Relaxed surfaces of WAl3 (I4/mmm)

Miller indices refer to the conventional cell with roughly a = 3.8 Å, c = 8.4 Å. A slab's termination, or an adsorbate's site, needn't be the most stable one. Unless it was free, the lattice is the bulk crystal's, which may come from another functional.

A (112) slab (21 Al and 7 W atoms), relaxed in r2SCAN with the first 12 atoms held:
28
Lattice="4.9178 0 0 0 5.3865 0 0 0 28.2608" pbc="T T F"
W 1.968 0 11.877
Al 4.427 1.347 11.877
Al 1.968 2.693 11.877
Al 4.427 4.04 11.877
Al 0.493 0 14.13
Al 2.952 1.347 14.13
W 0.493 2.693 14.13
Al 2.952 4.04 14.13
W 3.936 0 16.384
Al 1.477 1.347 16.384
Al 3.936 2.693 16.384
Al 1.477 4.04 16.384
Al 4.782 2.693 7.113
Al 2.377 1.305 7.252
Al 2.377 4.081 7.252
W 4.813 0 7.609
Al 3.329 0 9.594
Al 0.925 1.36 9.58
Al 0.925 4.026 9.58
W 3.401 2.693 9.696
W 2.503 2.693 18.565
Al 2.575 0 18.667
Al 0.061 1.36 18.681
Al 0.061 4.026 18.681
W 1.09 0 20.652
Al 3.527 1.305 21.009
Al 3.527 4.081 21.009
Al 1.121 2.693 21.148
